Relaxed structures from a DFT study of interstitial F in a stack of amorphous Al2O3 between W(110) electrodes with 6.2 more O per nm²

They can include metastable forms and reference structures, such as a clean host or a free molecule. Learned potentials proposed many of the starting structures, and made any amorphous part.

A periodic cell (Al66FO113W80), relaxed in r2SCAN:
260
Lattice="10.3903 0 0 -0.9665 10.9352 0 0.2203 -0.4904 27.9733" pbc="T T T"
W 0.675 0.277 0
W 0.195 5.745 0.007
W 5.232 6.973 0.042
W 5.071 9.62 0.015
W 3.181 2.246 0.132
W 0.565 2.875 0.057
W 5.691 4.18 0.091
W 2.689 7.66 0.079
W 8.988 10.085 2.14
W 4.641 0.497 2.208
W 1.993 1.191 2.231
W 9.688 1.9 2.187
W 7.069 2.546 2.221
W 4.376 3.249 2.242
W 1.716 3.954 2.195
W 9.449 4.634 2.172
W 6.806 5.277 2.199
W 1.48 6.678 2.201
W 9.236 7.356 2.175
W 6.573 8.015 2.156
W 1.252 9.405 2.178
W 6.31 10.738 2.158
W 4.14 5.972 2.261
W 3.907 8.707 2.258
W 0.764 0.167 4.432
W 8.506 0.851 4.43
W 0.267 5.64 4.438
W 8.013 6.316 4.431
W 0.025 8.385 4.423
W 7.768 9.057 4.403
W 5.114 9.733 4.443
W 5.835 1.537 4.462
W 3.178 2.212 4.468
W 0.518 2.911 4.452
W 8.244 3.598 4.456
W 5.608 4.268 4.482
W 2.937 4.953 4.469
W 5.361 6.989 4.466
W 2.682 7.699 4.469
W 2.448 10.428 4.466
W 9.227 7.354 6.63
W 6.562 8.019 6.639
W 6.324 10.789 6.636
W 4.637 0.515 6.74
W 9.697 1.896 6.689
W 7.068 2.57 6.692
W 4.375 3.242 6.712
W 1.689 3.938 6.682
W 9.456 4.634 6.721
W 4.139 5.988 6.723
W 1.486 6.651 6.664
W 3.88 8.725 6.704
W 1.265 9.428 6.715
W 8.982 10.12 6.659
W 1.976 1.188 6.751
W 6.813 5.292 6.771
W 0.01 8.386 8.696
W 3.16 2.222 8.849
W 7.851 9.124 8.75
W 5.288 9.748 8.782
W 8.469 1.003 8.909
W 5.76 1.563 8.923
W 5.622 4.159 8.914
W 2.841 4.913 8.862
W 5.384 7.16 8.89
W 2.593 7.686 8.941
W 0.503 2.86 8.997
W 8.247 3.659 8.992
W 0.197 5.734 8.96
W 8 6.521 8.971
W 0.749 0.218 9.053
W 2.413 10.319 9.125
O 6.792 0.434 10.244
O 4.415 5.154 10.181
O 1.832 6.041 10.223
O 9.313 9.456 10.224
O 2.14 3.451 10.28
O -0.298 4.179 10.339
O 4.221 1.175 10.441
O 10.031 1.371 10.443
O 6.691 6.654 10.455
O 2.023 -0.151 10.592
O 7.053 3.902 10.555
F 9.434 6.569 10.699
O 2.69 8.906 10.836
Al 4.389 8.363 10.998
Al 1.091 4.334 11.665
Al 6.912 -0.037 11.922
Al 4.258 5.312 11.9
Al 1.232 9.579 11.923
Al 8.769 9.614 11.931
O 8.613 -0.018 12.178
Al 4.058 1.076 12.235
O 4.885 6.954 12.192
O 5.299 9.298 12.218
Al 9.772 1.525 12.319
Al 6.814 6.888 12.261
O 8.164 8.059 12.291
Al 7.224 3.957 12.411
O 0.739 7.935 12.442
O 0.798 2.729 12.516
O 5.378 4.186 12.547
Al 9.445 6.733 12.637
O 8.326 2.549 12.697
O 2.7 5.224 12.654
O 7.933 5.567 12.666
O 0.328 5.516 12.758
O -0.287 10.317 12.845
O 5.743 0.859 12.926
O 2.411 10.507 12.948
O 3.495 2.502 13.158
Al 1.74 6.667 13.192
Al 4.97 8.23 13.682
O 3.206 8.033 13.839
Al 1.848 2.519 13.888
Al 4.923 3.379 14.101
O 6.385 7.231 14.12
O 9.838 1.156 14.19
O 6.782 3.608 14.302
Al 8.355 2.123 14.489
O 9.302 7.294 14.458
Al 2.464 9.511 14.462
Al 0.679 -0.128 14.714
Al 5.738 0.344 14.68
O 5.362 9.577 14.83
O 2.019 1.079 14.881
O 1.546 6.51 15.038
O 0.851 9.233 15.019
O 4.842 1.904 15.225
O 1.467 3.661 15.223
Al 7.732 7.32 15.25
O 4.114 4.496 15.321
O 7.16 1.147 15.442
O 8.949 3.456 15.525
Al 0.254 7.656 15.543
Al 2.431 5.089 15.556
O 3.279 10.562 15.623
Al 7.501 4.413 15.712
Al 3.326 1.096 16.079
Al 0.063 3.547 16.402
O 7.919 5.963 16.351
O 7.38 8.664 16.377
O -0.778 10.537 16.429
Al 5.687 9.126 16.532
Al 6.122 2.034 16.701
O 6.28 3.775 16.759
Al 4.619 4.265 17.133
O 9.793 7.772 17.129
O 4.5 8.015 17.137
O 0.193 5.101 17.241
O 2.841 5.23 17.305
Al 8.772 9.269 17.323
O 0.114 2.28 17.487
O 4.371 2.323 17.504
O 2.409 0.721 17.573
Al 0.506 0.689 17.934
Al 9.103 6.118 17.937
O 5.385 10.213 17.92
O 7.12 1.713 18.086
Al 3.778 6.742 18.121
O 5.193 5.608 18.199
O 2.433 8.271 18.39
O 8.261 10.517 18.453
Al 1.458 5.256 18.618
Al 3.903 9.342 18.598
O 8.211 4.57 18.671
Al 3.539 1.327 18.762
Al 7.656 0.233 18.919
O 7.84 6.952 19.095
Al 7.71 2.963 19.218
Al 6.64 5.397 19.265
O 0.225 6.432 19.293
Al 1.015 8.067 19.442
O 4.195 -0.112 19.605
O 2.915 6.061 19.573
O -0.035 9.385 19.631
O 0.965 1.089 19.751
O 6.094 3.611 19.752
O 0.923 4.084 19.831
O 4.579 8.268 19.916
O 3.325 2.577 19.963
O 8.488 1.651 20.069
Al 1.576 2.588 20.408
O 6.19 10.541 20.594
Al 0.893 -0.321 20.839
Al 3.362 7.219 20.811
Al -0.176 5.233 20.864
Al 7.872 7.157 20.879
Al 4.841 3.187 20.958
O 6.486 6.008 20.995
O 1.796 8 21.09
Al 5.52 9.036 21.279
Al 4.029 0.068 21.437
O 9.02 4.106 21.427
Al 8.339 0.661 21.483
O 9.467 6.82 21.534
O 3.943 4.543 21.79
O 9.817 -0.28 21.869
O 2.281 0.179 21.924
O 4.848 1.607 21.871
O 7.177 8.482 21.87
O 1.151 5.571 22.04
O 4.02 9.658 22.133
O 1.664 2.767 22.174
O 6.177 3.753 22.347
O 4.386 7.151 22.261
Al 5.404 5.541 22.387
Al 0.724 7.328 22.382
Al 2.331 4.389 22.514
Al 7.93 3.5 22.558
O 7.613 1.724 22.683
Al 8.49 9.161 23.114
O -0.098 8.684 23.201
Al 5.901 2.04 23.283
Al 1.535 1.337 23.395
Al 3.64 8.43 23.505
O 2.169 7.264 23.733
O 5.926 5.855 24.07
O 0.026 2.159 24.213
O 7.592 10.433 24.163
O 5.718 0.509 24.256
O 3.094 1.652 24.277
O 8.046 3.822 24.314
O 2.578 4.544 24.253
O 8.147 7.799 24.35
O 5.299 8.655 24.369
O 2.558 9.676 24.398
O 0.954 -0.063 24.457
O 5.288 3.144 24.64
O -0.093 5.351 24.669
Al 0.802 9.264 24.747
Al 5.955 10.286 24.833
Al 4.08 0.319 24.912
Al 9.724 3.635 24.934
Al 1.595 6.035 24.925
Al 6.511 7.333 24.909
Al 3.546 3.247 24.995
Al 9.77 0.583 25.097
Al 6.506 4.486 25.212
Al 9.22 6.717 25.371
O 0.411 7.613 25.576
O 7.672 5.847 25.87
O 8.683 1.59 26.183
O 5.147 4.897 26.549
O 6.888 -0.335 26.607
O 2.77 3.031 26.562
O 2.188 5.763 26.604
O 6.35 7.935 26.64
O 1.057 9.694 26.634
O 8.793 10.211 26.557
O 4.278 0.514 26.656
O 10.198 3.619 26.681
W 0.249 7.875 27.742
W 8.372 2.949 27.845
W 8.65 0.374 27.875
W 3.232 4.49 27.94
W 8.227 5.791 27.903
W 8.124 8.447 27.928
W 5.963 1.028 27.959
W 2.667 9.788 27.964

A periodic cell (Al66FO113W80), relaxed in r2SCAN:
260
Lattice="10.3903 0 0 -0.9665 10.9352 0 0.2203 -0.4904 27.9733" pbc="T T T"
W 0.662 0.261 0.005
W 0.185 5.727 0.013
W 5.219 6.961 0.046
W 5.06 9.607 0.019
W 3.162 2.23 0.134
W 0.541 2.858 0.073
W 5.678 4.167 0.096
W 2.678 7.641 0.084
W 8.974 10.065 2.144
W 4.627 0.481 2.212
W 1.977 1.176 2.237
W 9.674 1.884 2.195
W 7.054 2.531 2.228
W 4.362 3.233 2.248
W 1.7 3.937 2.205
W 9.434 4.616 2.186
W 6.791 5.261 2.206
W 1.466 6.659 2.21
W 9.224 7.337 2.182
W 6.559 7.995 2.16
W 1.238 9.388 2.181
W 6.296 10.722 2.159
W 4.124 5.951 2.271
W 3.893 8.689 2.262
W 0.746 0.147 4.435
W 8.486 0.834 4.438
W 7.997 6.292 4.443
W 0.012 8.358 4.431
W 7.755 9.036 4.404
W 5.099 9.709 4.442
W 5.818 1.52 4.465
W 3.16 2.197 4.474
W 0.498 2.893 4.467
W 8.227 3.581 4.469
W 5.591 4.249 4.495
W 2.923 4.935 4.485
W 0.253 5.615 4.454
W 5.345 6.965 4.472
W 2.665 7.675 4.476
W 2.429 10.409 4.463
W 9.219 7.322 6.638
W 6.551 8 6.634
W 6.306 10.773 6.639
W 4.623 0.488 6.726
W 1.946 1.157 6.735
W 9.668 1.876 6.694
W 7.035 2.562 6.71
W 4.362 3.232 6.726
W 1.672 3.915 6.72
W 4.127 5.957 6.749
W 1.48 6.617 6.691
W 3.866 8.712 6.685
W 1.252 9.396 6.716
W 8.963 10.089 6.653
W 9.443 4.609 6.763
W 6.802 5.273 6.788
W -0.006 8.336 8.688
W 7.834 9.085 8.743
W 3.136 2.163 8.807
W 5.375 7.166 8.845
W 5.255 9.722 8.784
W 8.44 0.956 8.918
W 5.738 1.556 8.915
W 2.875 4.897 8.943
W 0.706 0.184 9.026
W 0.454 2.821 8.983
W 8.199 3.592 9.02
W 5.569 4.143 9.036
W 0.219 5.724 9.024
W 7.979 6.474 8.96
W 2.617 7.62 8.957
W 2.402 10.286 9.097
O 2.094 3.292 10.107
O 6.762 0.422 10.235
O 9.305 9.407 10.216
O 1.89 6.089 10.261
O 4.213 1.169 10.435
O 9.901 4.068 10.367
O 4.236 4.751 10.448
O 6.602 6.461 10.416
O 2.003 -0.164 10.538
O 10.011 1.261 10.475
O 6.989 3.747 10.642
F 9.424 6.521 10.752
O 2.63 8.874 10.839
Al 4.333 8.33 10.979
Al 6.836 -0.085 11.893
Al 1.176 9.582 11.871
Al 8.659 9.573 11.869
Al -0.229 3.937 12.14
Al 4.127 5.285 12.093
O 8.522 -0.036 12.214
Al 4.051 1.087 12.211
Al 6.723 6.801 12.227
O 4.811 6.947 12.154
O 8.044 8.028 12.232
O 5.203 9.288 12.212
Al 9.931 1.206 12.38
Al 7.195 3.954 12.429
O 0.631 7.936 12.45
O 0.811 2.557 12.566
Al 9.391 6.805 12.647
O 8.718 2.837 12.659
O 5.433 4.348 12.729
O 7.939 5.546 12.668
O -0.397 10.419 12.725
O 0.217 5.469 12.845
O 5.742 0.871 12.92
O 2.325 10.551 12.911
O 3.57 2.545 13.136
Al 1.64 6.679 13.24
O 2.851 5.384 13.295
Al 4.91 8.224 13.673
O 3.144 8.097 13.836
Al 1.948 2.585 13.874
Al 4.987 3.347 14.144
O 6.321 7.196 14.095
O 9.752 1.052 14.243
O 6.911 3.424 14.26
O 9.22 7.389 14.439
Al 2.403 9.563 14.428
Al 8.381 2.131 14.523
Al 5.748 0.33 14.68
Al 0.662 -0.088 14.806
O 5.356 9.567 14.818
O 2.01 1.133 14.89
O 0.766 9.301 14.956
O 1.441 6.59 15.07
O 4.865 1.878 15.231
O 1.519 3.736 15.164
Al 7.658 7.331 15.243
Al 2.562 5.189 15.268
O 4.216 4.445 15.351
O 7.178 1.114 15.464
O 9.021 3.456 15.53
Al 0.18 7.718 15.544
O 3.253 10.564 15.589
Al 7.552 4.38 15.712
Al 3.335 1.105 16.094
O 7.907 5.957 16.308
Al 0.16 3.591 16.378
O 7.35 8.674 16.385
Al 5.664 9.153 16.532
O -0.774 10.541 16.501
Al 6.137 2.004 16.721
O 6.305 3.747 16.716
Al 4.631 4.26 17.114
O 9.754 7.792 17.136
O 4.496 8.029 17.129
O 0.154 5.116 17.246
O 2.832 5.306 17.175
O 0.248 2.297 17.435
Al 8.731 9.273 17.368
O 4.384 2.308 17.502
O 2.443 0.685 17.586
Al 9.098 6.123 17.935
O 5.345 10.248 17.912
Al 0.545 0.705 17.955
Al 3.75 6.723 18.038
O 7.134 1.728 18.107
O 5.193 5.605 18.167
O 2.418 8.292 18.378
O 8.218 10.51 18.49
Al 1.458 5.278 18.553
Al 3.888 9.34 18.606
O 8.191 4.581 18.662
Al 3.559 1.321 18.772
Al 7.63 0.242 18.945
O 7.828 6.964 19.082
Al 7.708 2.981 19.248
Al 6.624 5.409 19.253
O 0.223 6.446 19.278
Al 1.009 8.078 19.435
O 2.918 6.059 19.517
O 4.195 -0.111 19.627
O -0.037 9.402 19.628
O 6.08 3.619 19.747
O 0.955 1.102 19.754
O 0.932 4.104 19.797
O 4.579 8.285 19.919
O 3.326 2.581 19.958
O 8.482 1.662 20.092
Al 1.575 2.61 20.392
O 6.17 10.553 20.616
Al 0.884 -0.312 20.843
Al -0.176 5.24 20.835
Al 3.366 7.207 20.774
Al 7.864 7.163 20.869
Al 4.834 3.193 20.961
O 6.476 6.015 20.983
O 1.798 7.986 21.077
Al 5.506 9.037 21.291
O 9.004 4.117 21.398
Al 4.023 0.071 21.45
Al 8.332 0.662 21.499
O 9.462 6.825 21.517
O 3.932 4.553 21.783
O 9.812 -0.279 21.875
O 2.271 0.181 21.929
O 4.839 1.615 21.876
O 7.172 8.483 21.869
O 1.137 5.567 22.031
O 4.008 9.663 22.147
O 1.655 2.771 22.162
O 4.378 7.155 22.243
O 6.172 3.762 22.34
Al 5.396 5.549 22.379
Al 0.722 7.324 22.372
Al 7.927 3.51 22.549
Al 2.32 4.392 22.511
O 7.608 1.733 22.692
Al 8.483 9.154 23.113
O -0.104 8.676 23.198
Al 5.897 2.042 23.285
Al 1.525 1.336 23.392
Al 3.627 8.424 23.499
O 2.162 7.255 23.729
O 5.917 5.858 24.064
O 0.016 2.154 24.211
O 2.57 4.541 24.249
O 7.58 10.429 24.161
O 5.708 0.51 24.26
O 3.086 1.65 24.273
O 8.04 3.827 24.308
O 8.139 7.794 24.352
O 5.289 8.651 24.367
O 2.547 9.669 24.401
O 0.946 -0.068 24.459
O 5.282 3.147 24.635
O -0.101 5.34 24.672
Al 0.791 9.257 24.749
Al 5.944 10.283 24.833
Al 4.069 0.314 24.912
Al 9.714 3.627 24.939
Al 1.583 6.031 24.927
Al 6.501 7.332 24.909
Al 3.541 3.246 24.989
Al 9.761 0.576 25.099
Al 6.497 4.49 25.204
Al 9.211 6.707 25.371
O 0.404 7.6 25.575
O 7.665 5.839 25.873
O 8.671 1.578 26.187
O 5.152 4.89 26.549
O 6.876 -0.348 26.61
O 2.781 3.025 26.559
O 2.174 5.75 26.607
O 6.335 7.92 26.643
O 1.042 9.677 26.638
O 8.781 10.197 26.558
O 4.264 0.502 26.658
O 10.189 3.603 26.686
W 0.237 7.861 27.746
W 8.636 0.357 27.878
W 8.357 2.935 27.853
W 3.213 4.471 27.948
W 8.219 5.774 27.908
W 8.114 8.434 27.931
W 5.946 1.015 27.961
W 2.653 9.773 27.967
